Relaxed structures from a DFT study of an adlayer of atomic C on Si-terminated C49-TiSi2(021) (axes a < c < b)

They can include metastable forms and reference structures, such as a clean host or a free molecule. Learned potentials proposed many of the starting structures, and made any amorphous part.

A slab (C6Si60Ti30), relaxed in rev-vdW-DF2 with the first 50 atoms held:
96
Lattice="11.7086 0 0 -1.6479 11.592 0 0 0 22.5" pbc="T T F"
Si 1.822 2.099 6
Si 10.859 4.418 6
Si 8.188 6.736 6
Si 5.517 9.055 6
Si 2.845 11.373 6
Si 8.806 2.053 6.371
Si 6.135 4.371 6.371
Si 3.464 6.689 6.371
Si 0.793 9.008 6.371
Si 9.83 11.326 6.371
Ti 7.108 0.096 7.026
Ti 4.437 2.414 7.026
Ti 1.766 4.732 7.026
Ti -0.906 7.051 7.026
Ti 8.132 9.369 7.026
Ti 11.299 2.226 7.299
Ti 8.627 4.544 7.299
Ti 5.956 6.863 7.299
Ti 3.285 9.181 7.299
Ti 0.614 11.499 7.299
Si 9.6 0.269 7.954
Si 6.929 2.587 7.954
Si 4.258 4.906 7.954
Si 1.586 7.224 7.954
Si -1.085 9.543 7.954
Si 4.876 0.222 8.325
Si 2.205 2.541 8.325
Si -0.466 4.859 8.325
Si 8.571 7.177 8.325
Si 5.9 9.496 8.325
Si 0.732 0.844 9.162
Si 9.77 3.162 9.162
Si 7.098 5.481 9.162
Si 4.427 7.799 9.162
Si 1.756 10.117 9.162
Si 7.717 0.797 9.533
Si 5.045 3.115 9.533
Si 2.374 5.434 9.533
Si -0.297 7.752 9.533
Si 8.74 10.07 9.533
Ti 3.347 1.158 10.188
Ti 0.676 3.477 10.188
Ti 9.713 5.795 10.188
Ti 7.042 8.114 10.188
Ti 4.371 10.432 10.188
Ti 10.209 0.97 10.46
Ti 7.538 3.289 10.46
Ti 4.866 5.607 10.46
Ti 2.195 7.926 10.46
Ti -0.476 10.244 10.46
Si 5.84 1.333 11.148
Si 3.167 3.649 11.137
Si 0.498 5.97 11.148
Si 9.534 8.278 11.143
Si 6.854 10.604 11.143
Si 1.14 1.313 11.471
Si 10.173 3.581 11.488
Si 7.502 5.935 11.463
Si 4.82 8.263 11.463
Si 2.114 10.575 11.489
Si 9.71 11.188 12.2
Si 8.698 1.899 12.347
Si 6.05 4.246 12.312
Si 3.352 6.587 12.312
Si 0.655 8.879 12.347
Si 3.948 1.86 12.777
Si 1.285 4.17 12.777
Si 10.325 6.503 12.793
Si 7.623 8.783 12.752
Si 4.984 11.137 12.793
Ti 8.649 4.556 13.388
Ti 5.966 6.874 13.375
Ti 3.293 9.204 13.388
Ti 11.373 2.047 13.479
Ti 3.864 4.452 13.547
Ti 0.425 11.549 13.48
Ti 6.486 2.089 13.595
Ti 1.155 6.716 13.596
Ti 10.123 9.122 13.582
Ti 7.607 11.306 13.582
C 9.742 11.225 14.05
Si 4.87 0.244 14.515
Si 2.364 2.725 14.516
Si -0.444 4.856 14.515
Si 8.573 7.204 14.5
Si 5.925 9.502 14.5
C 10.114 3.509 14.654
C 7.427 5.851 14.672
C 4.747 8.176 14.672
C 2.05 10.507 14.654
Si 8.902 2.179 14.793
Si 6.241 4.501 14.759
Si 3.577 6.812 14.759
Si 0.903 9.12 14.792
C 1.241 1.431 14.894
Si 0.197 0.229 15.784

A slab (C6Si60Ti30), relaxed in rev-vdW-DF2 with the first 50 atoms held:
96
Lattice="11.7086 0 0 -1.6479 11.592 0 0 0 22.5" pbc="T T F"
Si 1.822 2.099 6
Si 10.859 4.418 6
Si 8.188 6.736 6
Si 5.517 9.055 6
Si 2.845 11.373 6
Si 8.806 2.053 6.371
Si 6.135 4.371 6.371
Si 3.464 6.689 6.371
Si 0.793 9.008 6.371
Si 9.83 11.326 6.371
Ti 7.108 0.096 7.026
Ti 4.437 2.414 7.026
Ti 1.766 4.732 7.026
Ti -0.906 7.051 7.026
Ti 8.132 9.369 7.026
Ti 11.299 2.226 7.299
Ti 8.627 4.544 7.299
Ti 5.956 6.863 7.299
Ti 3.285 9.181 7.299
Ti 0.614 11.499 7.299
Si 9.6 0.269 7.954
Si 6.929 2.587 7.954
Si 4.258 4.906 7.954
Si 1.586 7.224 7.954
Si -1.085 9.543 7.954
Si 4.876 0.222 8.325
Si 2.205 2.541 8.325
Si -0.466 4.859 8.325
Si 8.571 7.177 8.325
Si 5.9 9.496 8.325
Si 0.732 0.844 9.162
Si 9.77 3.162 9.162
Si 7.098 5.481 9.162
Si 4.427 7.799 9.162
Si 1.756 10.117 9.162
Si 7.717 0.797 9.533
Si 5.045 3.115 9.533
Si 2.374 5.434 9.533
Si -0.297 7.752 9.533
Si 8.74 10.07 9.533
Ti 3.347 1.158 10.188
Ti 0.676 3.477 10.188
Ti 9.713 5.795 10.188
Ti 7.042 8.114 10.188
Ti 4.371 10.432 10.188
Ti 10.209 0.97 10.46
Ti 7.538 3.289 10.46
Ti 4.866 5.607 10.46
Ti 2.195 7.926 10.46
Ti -0.476 10.244 10.46
Si 5.84 1.336 11.141
Si 3.173 3.659 11.142
Si 0.487 5.971 11.099
Si 9.527 8.279 11.118
Si 6.851 10.596 11.113
Si 1.113 1.28 11.49
Si 10.199 3.616 11.524
Si 7.488 5.903 11.468
Si 4.81 8.255 11.477
Si 2.159 10.596 11.512
Si 6.016 4.2 12.318
Si 3.347 6.562 12.302
Si 0.666 8.898 12.333
Si 9.698 11.183 12.311
Si 8.719 1.954 12.361
Si 3.974 1.886 12.805
Si 1.26 4.177 12.768
Si 10.303 6.439 12.768
Si 7.632 8.787 12.769
Si 4.921 11.113 12.78
Ti 8.604 4.517 13.372
Ti 5.964 6.848 13.365
Ti 3.238 9.132 13.409
Ti 0.54 11.525 13.414
Ti 11.333 2.124 13.461
Ti 1.132 6.7 13.544
Ti 6.53 2.049 13.606
Ti 3.834 4.496 13.583
Ti 10.158 9.022 13.565
Ti 7.446 11.318 13.559
Si 4.792 0.15 14.338
Si -0.55 4.768 14.325
Si 2.329 2.785 14.541
Si 8.592 7.154 14.493
Si 5.87 9.515 14.507
C 4.8 8.1 14.645
C 7.42 5.825 14.662
C 1.293 1.404 14.801
Si 8.908 2.06 14.813
Si 6.198 4.503 14.756
Si 0.914 9.308 14.76
C 10.259 0.804 14.913
Si 3.494 6.865 15.002
C 1.99 7.927 15.023
C -0.635 10.171 15.04
Si 0.185 0.171 15.421

A slab (C8Si60Ti30), relaxed in rev-vdW-DF2 with the first 50 atoms held:
98
Lattice="11.7086 0 0 -1.6479 11.592 0 0 0 22.5" pbc="T T F"
Si 1.822 2.099 6
Si 10.859 4.418 6
Si 8.188 6.736 6
Si 5.517 9.055 6
Si 2.845 11.373 6
Si 8.806 2.053 6.371
Si 6.135 4.371 6.371
Si 3.464 6.689 6.371
Si 0.793 9.008 6.371
Si 9.83 11.326 6.371
Ti 7.108 0.096 7.026
Ti 4.437 2.414 7.026
Ti 1.766 4.732 7.026
Ti -0.906 7.051 7.026
Ti 8.132 9.369 7.026
Ti 11.299 2.226 7.299
Ti 8.627 4.544 7.299
Ti 5.956 6.863 7.299
Ti 3.285 9.181 7.299
Ti 0.614 11.499 7.299
Si 9.6 0.269 7.954
Si 6.929 2.587 7.954
Si 4.258 4.906 7.954
Si 1.586 7.224 7.954
Si -1.085 9.543 7.954
Si 4.876 0.222 8.325
Si 2.205 2.541 8.325
Si -0.466 4.859 8.325
Si 8.571 7.177 8.325
Si 5.9 9.496 8.325
Si 0.732 0.844 9.162
Si 9.77 3.162 9.162
Si 7.098 5.481 9.162
Si 4.427 7.799 9.162
Si 1.756 10.117 9.162
Si 7.717 0.797 9.533
Si 5.045 3.115 9.533
Si 2.374 5.434 9.533
Si -0.297 7.752 9.533
Si 8.74 10.07 9.533
Ti 3.347 1.158 10.188
Ti 0.676 3.477 10.188
Ti 9.713 5.795 10.188
Ti 7.042 8.114 10.188
Ti 4.371 10.432 10.188
Ti 10.209 0.97 10.46
Ti 7.538 3.289 10.46
Ti 4.866 5.607 10.46
Ti 2.195 7.926 10.46
Ti -0.476 10.244 10.46
Si 5.827 1.327 11.105
Si 3.169 3.652 11.12
Si 0.493 5.956 11.105
Si 9.54 8.303 11.148
Si 6.878 10.613 11.148
Si 1.12 1.29 11.461
Si 10.138 3.624 11.482
Si 7.473 5.93 11.486
Si 4.819 8.233 11.486
Si 2.161 10.547 11.482
Si 8.688 1.928 12.33
Si 6.011 4.252 12.317
Si 3.364 6.55 12.317
Si 0.686 8.873 12.33
Si 9.71 11.188 12.313
Si 3.93 1.842 12.766
Si 1.271 4.151 12.766
Si 10.311 6.492 12.769
Si 7.69 8.86 12.804
Si 4.976 11.122 12.769
Ti 11.316 2.234 13.378
Ti 0.619 11.518 13.378
Ti 8.554 4.584 13.472
Ti 5.986 6.897 13.458
Ti 3.335 9.114 13.472
Ti 6.466 2.083 13.557
Ti 3.841 4.426 13.597
Ti 1.152 6.695 13.557
Ti 10.276 9.068 13.587
Ti 7.532 11.45 13.587
Si 4.899 0.217 14.478
Si 2.218 2.556 14.487
Si -0.474 4.88 14.478
Si 8.729 7.313 14.524
Si 6.011 9.672 14.524
C 10.091 3.512 14.621
C 2.057 10.485 14.621
C 1.056 1.217 14.656
C 7.527 6.058 14.788
C 4.938 8.305 14.788
Si 9.937 11.449 14.757
Si 8.783 2.277 15.013
Si 1.018 9.016 15.013
C 7.173 3.202 15.09
C 2.16 7.552 15.09
C 4.67 5.381 15.193
Si 6.392 4.813 15.342
Si 3.866 7.006 15.342

A slab (C8Si60Ti30), relaxed in rev-vdW-DF2 with the first 50 atoms held:
98
Lattice="11.7086 0 0 -1.6479 11.592 0 0 0 22.5" pbc="T T F"
Si 1.822 2.099 6
Si 10.859 4.418 6
Si 8.188 6.736 6
Si 5.517 9.055 6
Si 2.845 11.373 6
Si 8.806 2.053 6.371
Si 6.135 4.371 6.371
Si 3.464 6.689 6.371
Si 0.793 9.008 6.371
Si 9.83 11.326 6.371
Ti 7.108 0.096 7.026
Ti 4.437 2.414 7.026
Ti 1.766 4.732 7.026
Ti -0.906 7.051 7.026
Ti 8.132 9.369 7.026
Ti 11.299 2.226 7.299
Ti 8.627 4.544 7.299
Ti 5.956 6.863 7.299
Ti 3.285 9.181 7.299
Ti 0.614 11.499 7.299
Si 9.6 0.269 7.954
Si 6.929 2.587 7.954
Si 4.258 4.906 7.954
Si 1.586 7.224 7.954
Si -1.085 9.543 7.954
Si 4.876 0.222 8.325
Si 2.205 2.541 8.325
Si -0.466 4.859 8.325
Si 8.571 7.177 8.325
Si 5.9 9.496 8.325
Si 0.732 0.844 9.162
Si 9.77 3.162 9.162
Si 7.098 5.481 9.162
Si 4.427 7.799 9.162
Si 1.756 10.117 9.162
Si 7.717 0.797 9.533
Si 5.045 3.115 9.533
Si 2.374 5.434 9.533
Si -0.297 7.752 9.533
Si 8.74 10.07 9.533
Ti 3.347 1.158 10.188
Ti 0.676 3.477 10.188
Ti 9.713 5.795 10.188
Ti 7.042 8.114 10.188
Ti 4.371 10.432 10.188
Ti 10.209 0.97 10.46
Ti 7.538 3.289 10.46
Ti 4.866 5.607 10.46
Ti 2.195 7.926 10.46
Ti -0.476 10.244 10.46
Si 5.859 1.347 11.147
Si 3.156 3.643 11.098
Si 0.496 5.974 11.098
Si 9.528 8.284 11.121
Si 6.856 10.604 11.104
Si 1.131 1.271 11.495
Si 10.209 3.625 11.531
Si 7.468 5.933 11.494
Si 4.799 8.252 11.49
Si 2.13 10.558 11.487
Si 6.029 4.227 12.343
Si 3.318 6.576 12.294
Si 0.669 8.874 12.321
Si 9.736 11.171 12.314
Si 8.731 1.974 12.371
Si 3.982 1.867 12.763
Si 1.239 4.172 12.758
Si 10.306 6.449 12.775
Si 7.645 8.792 12.766
Si 4.966 11.161 12.765
Ti 8.618 4.553 13.379
Ti 3.23 9.203 13.448
Ti 11.342 2.108 13.45
Ti 3.801 4.455 13.525
Ti 5.88 6.878 13.466
Ti 7.513 11.339 13.508
Ti 0.614 11.487 13.455
Ti 6.536 2.139 13.613
Ti 1.153 6.739 13.59
Ti 10.21 9.033 13.601
Si -0.548 4.763 14.321
Si 2.317 2.686 14.454
Si 8.572 7.179 14.481
Si 5.99 9.612 14.487
Si 4.995 0.382 14.563
C 7.412 5.825 14.659
C 4.798 8.353 14.739
C 1.302 1.317 14.812
Si 8.934 2.06 14.836
C 2.207 10.647 14.764
C 10.273 0.801 14.933
Si 6.08 4.613 15.049
C 4.467 5.537 15.097
C 1.925 7.757 15.181
C -0.632 10.017 15.156
Si 3.641 7.14 15.321
Si 1.09 9.386 15.345
Si 0.188 0.059 15.363

A slab (C8Si60Ti30), relaxed in rev-vdW-DF2 with the first 50 atoms held:
98
Lattice="11.7086 0 0 -1.6479 11.592 0 0 0 22.5" pbc="T T F"
Si 1.822 2.099 6
Si 10.859 4.418 6
Si 8.188 6.736 6
Si 5.517 9.055 6
Si 2.845 11.373 6
Si 8.806 2.053 6.371
Si 6.135 4.371 6.371
Si 3.464 6.689 6.371
Si 0.793 9.008 6.371
Si 9.83 11.326 6.371
Ti 7.108 0.096 7.026
Ti 4.437 2.414 7.026
Ti 1.766 4.732 7.026
Ti -0.906 7.051 7.026
Ti 8.132 9.369 7.026
Ti 11.299 2.226 7.299
Ti 8.627 4.544 7.299
Ti 5.956 6.863 7.299
Ti 3.285 9.181 7.299
Ti 0.614 11.499 7.299
Si 9.6 0.269 7.954
Si 6.929 2.587 7.954
Si 4.258 4.906 7.954
Si 1.586 7.224 7.954
Si -1.085 9.543 7.954
Si 4.876 0.222 8.325
Si 2.205 2.541 8.325
Si -0.466 4.859 8.325
Si 8.571 7.177 8.325
Si 5.9 9.496 8.325
Si 0.732 0.844 9.162
Si 9.77 3.162 9.162
Si 7.098 5.481 9.162
Si 4.427 7.799 9.162
Si 1.756 10.117 9.162
Si 7.717 0.797 9.533
Si 5.045 3.115 9.533
Si 2.374 5.434 9.533
Si -0.297 7.752 9.533
Si 8.74 10.07 9.533
Ti 3.347 1.158 10.188
Ti 0.676 3.477 10.188
Ti 9.713 5.795 10.188
Ti 7.042 8.114 10.188
Ti 4.371 10.432 10.188
Ti 10.209 0.97 10.46
Ti 7.538 3.289 10.46
Ti 4.866 5.607 10.46
Ti 2.195 7.926 10.46
Ti -0.476 10.244 10.46
Si 5.835 1.326 11.113
Si 0.487 5.961 11.092
Si 9.531 8.284 11.12
Si 6.86 10.602 11.116
Si 3.178 3.669 11.15
Si 1.119 1.276 11.488
Si 10.198 3.629 11.522
Si 7.494 5.917 11.478
Si 4.781 8.252 11.48
Si 2.121 10.565 11.487
Si 8.736 1.912 12.329
Si 6.005 4.246 12.317
Si 3.329 6.545 12.329
Si 0.659 8.884 12.31
Si 9.72 11.178 12.319
Si 3.952 1.91 12.778
Si 1.279 4.179 12.783
Si 10.309 6.445 12.766
Si 7.643 8.785 12.77
Si 4.955 11.107 12.753
Ti 11.337 2.136 13.421
Ti 8.59 4.506 13.416
Ti 5.979 6.874 13.384
Ti 6.517 2.082 13.532
Ti 1.109 6.721 13.545
Ti 3.168 9.207 13.477
Ti 0.592 11.519 13.451
Ti 3.868 4.494 13.614
Ti 10.215 9.037 13.602
Ti 7.506 11.312 13.558
Si -0.548 4.752 14.315
Si 4.97 0.355 14.479
Si 8.637 7.169 14.486
Si 5.866 9.523 14.489
Si 2.338 2.74 14.574
C 4.725 8.14 14.592
Si 9.078 2.174 14.748
C 7.372 5.932 14.672
C 1.259 1.367 14.78
C 2.144 10.688 14.78
C 10.189 0.794 15.047
C 7.594 3.122 14.992
Si 6.327 4.466 15.024
Si 3.407 6.918 15.016
C 1.803 7.846 15.094
C -0.714 10.07 15.173
Si 1.003 9.453 15.344
Si 0.153 0.121 15.386

A slab (C8Si60Ti30), relaxed in rev-vdW-DF2 with the first 50 atoms held:
98
Lattice="11.7086 0 0 -1.6479 11.592 0 0 0 22.5" pbc="T T F"
Si 1.822 2.099 6
Si 10.859 4.418 6
Si 8.188 6.736 6
Si 5.517 9.055 6
Si 2.845 11.373 6
Si 8.806 2.053 6.371
Si 6.135 4.371 6.371
Si 3.464 6.689 6.371
Si 0.793 9.008 6.371
Si 9.83 11.326 6.371
Ti 7.108 0.096 7.026
Ti 4.437 2.414 7.026
Ti 1.766 4.732 7.026
Ti -0.906 7.051 7.026
Ti 8.132 9.369 7.026
Ti 11.299 2.226 7.299
Ti 8.627 4.544 7.299
Ti 5.956 6.863 7.299
Ti 3.285 9.181 7.299
Ti 0.614 11.499 7.299
Si 9.6 0.269 7.954
Si 6.929 2.587 7.954
Si 4.258 4.906 7.954
Si 1.586 7.224 7.954
Si -1.085 9.543 7.954
Si 4.876 0.222 8.325
Si 2.205 2.541 8.325
Si -0.466 4.859 8.325
Si 8.571 7.177 8.325
Si 5.9 9.496 8.325
Si 0.732 0.844 9.162
Si 9.77 3.162 9.162
Si 7.098 5.481 9.162
Si 4.427 7.799 9.162
Si 1.756 10.117 9.162
Si 7.717 0.797 9.533
Si 5.045 3.115 9.533
Si 2.374 5.434 9.533
Si -0.297 7.752 9.533
Si 8.74 10.07 9.533
Ti 3.347 1.158 10.188
Ti 0.676 3.477 10.188
Ti 9.713 5.795 10.188
Ti 7.042 8.114 10.188
Ti 4.371 10.432 10.188
Ti 10.209 0.97 10.46
Ti 7.538 3.289 10.46
Ti 4.866 5.607 10.46
Ti 2.195 7.926 10.46
Ti -0.476 10.244 10.46
Si 5.838 1.329 11.116
Si 3.164 3.64 11.097
Si 0.509 5.983 11.139
Si 9.525 8.282 11.097
Si 6.86 10.604 11.116
Si 1.111 1.299 11.488
Si 10.179 3.634 11.513
Si 7.496 5.92 11.488
Si 4.82 8.221 11.48
Si 2.118 10.566 11.48
Si 6.041 4.233 12.298
Si 3.321 6.567 12.334
Si 0.692 8.849 12.334
Si 9.707 11.213 12.298
Si 8.706 1.937 12.356
Si 3.936 1.851 12.754
Si 1.256 4.206 12.771
Si 10.353 6.472 12.771
Si 7.645 8.794 12.754
Si 4.958 11.109 12.771
Ti 11.296 2.191 13.418
Ti 8.593 4.537 13.418
Ti 3.31 9.211 13.38
Ti 3.842 4.419 13.529
Ti 5.992 6.785 13.466
Ti 10.201 9.062 13.529
Ti 0.531 11.524 13.466
Ti 6.469 2.079 13.567
Ti 1.18 6.756 13.637
Ti 7.514 11.334 13.567
Si -0.502 4.819 14.36
Si 4.862 0.252 14.483
Si 2.307 2.702 14.464
Si 8.717 7.301 14.464
Si 5.932 9.486 14.483
C 4.73 8.165 14.617
C 2.076 10.469 14.617
C 1.186 1.409 14.792
Si 8.995 2.269 14.78
C 7.594 6.009 14.792
Si 3.702 6.696 15.023
Si 0.766 9.244 15.023
C 10.087 0.866 15.064
C 7.451 3.153 15.064
C 4.847 5.229 15.084
C -0.848 10.171 15.084
Si 0.047 0.198 15.381
Si 6.555 4.711 15.381

A slab (C10Si60Ti30), relaxed in rev-vdW-DF2 with the first 50 atoms held:
100
Lattice="11.7086 0 0 -1.6479 11.592 0 0 0 22.5" pbc="T T F"
Si 1.822 2.099 6
Si 10.859 4.418 6
Si 8.188 6.736 6
Si 5.517 9.055 6
Si 2.845 11.373 6
Si 8.806 2.053 6.371
Si 6.135 4.371 6.371
Si 3.464 6.689 6.371
Si 0.793 9.008 6.371
Si 9.83 11.326 6.371
Ti 7.108 0.096 7.026
Ti 4.437 2.414 7.026
Ti 1.766 4.732 7.026
Ti -0.906 7.051 7.026
Ti 8.132 9.369 7.026
Ti 11.299 2.226 7.299
Ti 8.627 4.544 7.299
Ti 5.956 6.863 7.299
Ti 3.285 9.181 7.299
Ti 0.614 11.499 7.299
Si 9.6 0.269 7.954
Si 6.929 2.587 7.954
Si 4.258 4.906 7.954
Si 1.586 7.224 7.954
Si -1.085 9.543 7.954
Si 4.876 0.222 8.325
Si 2.205 2.541 8.325
Si -0.466 4.859 8.325
Si 8.571 7.177 8.325
Si 5.9 9.496 8.325
Si 0.732 0.844 9.162
Si 9.77 3.162 9.162
Si 7.098 5.481 9.162
Si 4.427 7.799 9.162
Si 1.756 10.117 9.162
Si 7.717 0.797 9.533
Si 5.045 3.115 9.533
Si 2.374 5.434 9.533
Si -0.297 7.752 9.533
Si 8.74 10.07 9.533
Ti 3.347 1.158 10.188
Ti 0.676 3.477 10.188
Ti 9.713 5.795 10.188
Ti 7.042 8.114 10.188
Ti 4.371 10.432 10.188
Ti 10.209 0.97 10.46
Ti 7.538 3.289 10.46
Ti 4.866 5.607 10.46
Ti 2.195 7.926 10.46
Ti -0.476 10.244 10.46
Si 5.842 1.335 11.112
Si 3.171 3.653 11.112
Si 0.5 5.972 11.112
Si 9.537 8.29 11.112
Si 6.866 10.609 11.112
Si 1.121 1.292 11.494
Si 10.159 3.611 11.494
Si 7.487 5.929 11.494
Si 4.816 8.247 11.494
Si 2.144 10.566 11.494
Si 8.704 1.934 12.319
Si 6.032 4.252 12.319
Si 3.361 6.571 12.319
Si 0.689 8.889 12.319
Si 9.727 11.207 12.319
Si 3.957 1.861 12.762
Si 1.286 4.18 12.762
Si 10.323 6.498 12.762
Si 7.652 8.816 12.762
Si 4.98 11.135 12.762
Ti 11.295 2.221 13.465
Ti 8.624 4.54 13.465
Ti 5.952 6.858 13.465
Ti 3.28 9.177 13.465
Ti 0.61 11.495 13.465
Ti 6.534 2.132 13.578
Ti 3.862 4.45 13.578
Ti 1.191 6.769 13.578
Ti 10.228 9.087 13.578
Ti 7.556 11.405 13.578
Si 4.969 0.329 14.467
Si 2.298 2.647 14.467
Si -0.374 4.966 14.467
Si 8.664 7.284 14.467
Si 5.992 9.602 14.467
C 1.16 1.336 14.748
C 10.197 3.655 14.748
C 7.525 5.974 14.748
C 4.854 8.292 14.748
C 2.183 10.61 14.748
C 10.034 0.769 15.165
C 7.364 3.088 15.165
C 4.693 5.407 15.165
C 2.02 7.724 15.165
C -0.65 10.043 15.165
Si 0.053 0.061 15.322
Si 9.091 2.38 15.322
Si 6.419 4.698 15.322
Si 3.748 7.016 15.321
Si 1.077 9.335 15.323

A slab (C10Si60Ti30), relaxed in rev-vdW-DF2 with the first 50 atoms held:
100
Lattice="11.7086 0 0 -1.6479 11.592 0 0 0 22.5" pbc="T T F"
Si 1.822 2.099 6
Si 10.859 4.418 6
Si 8.188 6.736 6
Si 5.517 9.055 6
Si 2.845 11.373 6
Si 8.806 2.053 6.371
Si 6.135 4.371 6.371
Si 3.464 6.689 6.371
Si 0.793 9.008 6.371
Si 9.83 11.326 6.371
Ti 7.108 0.096 7.026
Ti 4.437 2.414 7.026
Ti 1.766 4.732 7.026
Ti -0.906 7.051 7.026
Ti 8.132 9.369 7.026
Ti 11.299 2.226 7.299
Ti 8.627 4.544 7.299
Ti 5.956 6.863 7.299
Ti 3.285 9.181 7.299
Ti 0.614 11.499 7.299
Si 9.6 0.269 7.954
Si 6.929 2.587 7.954
Si 4.258 4.906 7.954
Si 1.586 7.224 7.954
Si -1.085 9.543 7.954
Si 4.876 0.222 8.325
Si 2.205 2.541 8.325
Si -0.466 4.859 8.325
Si 8.571 7.177 8.325
Si 5.9 9.496 8.325
Si 0.732 0.844 9.162
Si 9.77 3.162 9.162
Si 7.098 5.481 9.162
Si 4.427 7.799 9.162
Si 1.756 10.117 9.162
Si 7.717 0.797 9.533
Si 5.045 3.115 9.533
Si 2.374 5.434 9.533
Si -0.297 7.752 9.533
Si 8.74 10.07 9.533
Ti 3.347 1.158 10.188
Ti 0.676 3.477 10.188
Ti 9.713 5.795 10.188
Ti 7.042 8.114 10.188
Ti 4.371 10.432 10.188
Ti 10.209 0.97 10.46
Ti 7.538 3.289 10.46
Ti 4.866 5.607 10.46
Ti 2.195 7.926 10.46
Ti -0.476 10.244 10.46
Si 3.191 3.677 11.013
Si 5.821 1.368 11.088
Si 0.512 5.98 11.113
Si 9.552 8.297 11.133
Si 6.851 10.626 11.137
Si 10.091 3.642 11.501
Si 7.489 5.947 11.5
Si 4.843 8.224 11.508
Si 2.204 10.499 11.513
Si 1.12 1.254 11.735
Si 9.556 11.027 12.246
Si 6.024 4.252 12.316
Si 3.365 6.535 12.335
Si 8.624 1.938 12.353
Si 0.735 8.829 12.39
Si 1.345 4.215 12.542
Si 10.356 6.562 12.55
Si 3.906 1.933 12.581
Si 7.722 8.888 12.575
Si 5.009 11.163 12.57
Ti 3.784 4.311 13.449
Ti 6.282 2.03 13.53
Ti 11.077 2.491 13.515
Ti 8.475 4.567 13.474
Ti 5.961 6.799 13.455
Ti 3.393 8.977 13.513
Ti 1.134 6.518 13.596
Ti 10.262 9.028 13.608
Ti 1.046 11.363 13.595
Ti 7.438 11.401 13.61
C 1.144 1.295 13.887
C 4.497 0.977 13.994
C 0.572 4.314 14.259
C 9.905 6.373 14.342
C 5.091 10.576 14.347
C 7.457 8.458 14.366
Si 1.917 2.927 14.59
Si 10.001 11.527 14.59
Si 8.566 2.075 14.831
Si 5.983 4.304 14.783
Si 3.462 6.47 14.813
C 7.154 5.608 14.945
C 4.63 7.787 14.939
Si 0.908 8.806 14.861
C 9.662 3.456 14.973
Si 10.718 4.846 15.019
Si 8.282 6.941 15.031
C 2.169 10.05 15.018
Si 3.472 11.234 15.024
Si 5.84 9.051 15.055

A slab (C11Si60Ti30), relaxed in rev-vdW-DF2 with the first 50 atoms held:
101
Lattice="11.7086 0 0 -1.6479 11.592 0 0 0 22.5" pbc="T T F"
Si 1.822 2.099 6
Si 10.859 4.418 6
Si 8.188 6.736 6
Si 5.517 9.055 6
Si 2.845 11.373 6
Si 8.806 2.053 6.371
Si 6.135 4.371 6.371
Si 3.464 6.689 6.371
Si 0.793 9.008 6.371
Si 9.83 11.326 6.371
Ti 7.108 0.096 7.026
Ti 4.437 2.414 7.026
Ti 1.766 4.732 7.026
Ti -0.906 7.051 7.026
Ti 8.132 9.369 7.026
Ti 11.299 2.226 7.299
Ti 8.627 4.544 7.299
Ti 5.956 6.863 7.299
Ti 3.285 9.181 7.299
Ti 0.614 11.499 7.299
Si 9.6 0.269 7.954
Si 6.929 2.587 7.954
Si 4.258 4.906 7.954
Si 1.586 7.224 7.954
Si -1.085 9.543 7.954
Si 4.876 0.222 8.325
Si 2.205 2.541 8.325
Si -0.466 4.859 8.325
Si 8.571 7.177 8.325
Si 5.9 9.496 8.325
Si 0.732 0.844 9.162
Si 9.77 3.162 9.162
Si 7.098 5.481 9.162
Si 4.427 7.799 9.162
Si 1.756 10.117 9.162
Si 7.717 0.797 9.533
Si 5.045 3.115 9.533
Si 2.374 5.434 9.533
Si -0.297 7.752 9.533
Si 8.74 10.07 9.533
Ti 3.347 1.158 10.188
Ti 0.676 3.477 10.188
Ti 9.713 5.795 10.188
Ti 7.042 8.114 10.188
Ti 4.371 10.432 10.188
Ti 10.209 0.97 10.46
Ti 7.538 3.289 10.46
Ti 4.866 5.607 10.46
Ti 2.195 7.926 10.46
Ti -0.476 10.244 10.46
Si 5.839 1.359 11.113
Si 3.179 3.637 11.137
Si 0.5 5.972 11.123
Si 9.52 8.296 11.137
Si 6.89 10.609 11.113
Si 1.109 1.281 11.5
Si 10.182 3.638 11.502
Si 7.479 5.915 11.5
Si 4.799 8.21 11.501
Si 2.111 10.543 11.501
Si 8.736 1.971 12.289
Si 6.029 4.213 12.33
Si 3.339 6.532 12.307
Si 0.654 8.861 12.307
Si 9.689 11.199 12.33
Si 4.914 11.058 12.529
Si 4.033 1.802 12.824
Si 1.308 4.171 12.773
Si 10.311 6.519 12.773
Si 7.583 8.883 12.824
Ti 11.298 2.211 13.482
Ti 8.613 4.542 13.482
Ti 5.934 6.806 13.474
Ti 3.174 9.053 13.463
Ti 0.56 11.47 13.474
Ti 6.637 1.997 13.629
Ti 3.89 4.443 13.59
Ti 1.184 6.761 13.581
Ti 10.217 9.113 13.59
Ti 7.409 11.489 13.629
C 5.297 11.5 14.326
Si 2.355 2.629 14.477
Si -0.357 4.984 14.486
Si 8.637 7.339 14.477
Si 5.106 0.33 14.737
C 10.212 3.672 14.748
C 4.895 8.337 14.692
Si 5.974 9.738 14.736
C 2.223 10.656 14.692
C 1.184 1.357 14.771
C 7.543 6 14.771
C 4.732 5.457 15.142
C 2.078 7.791 15.107
C -0.605 10.09 15.142
C 10.07 0.8 15.166
C 7.389 3.127 15.166
Si 0.081 0.097 15.372
Si 9.116 2.409 15.358
Si 6.451 4.731 15.371
Si 3.807 7.081 15.378
Si 1.132 9.402 15.378
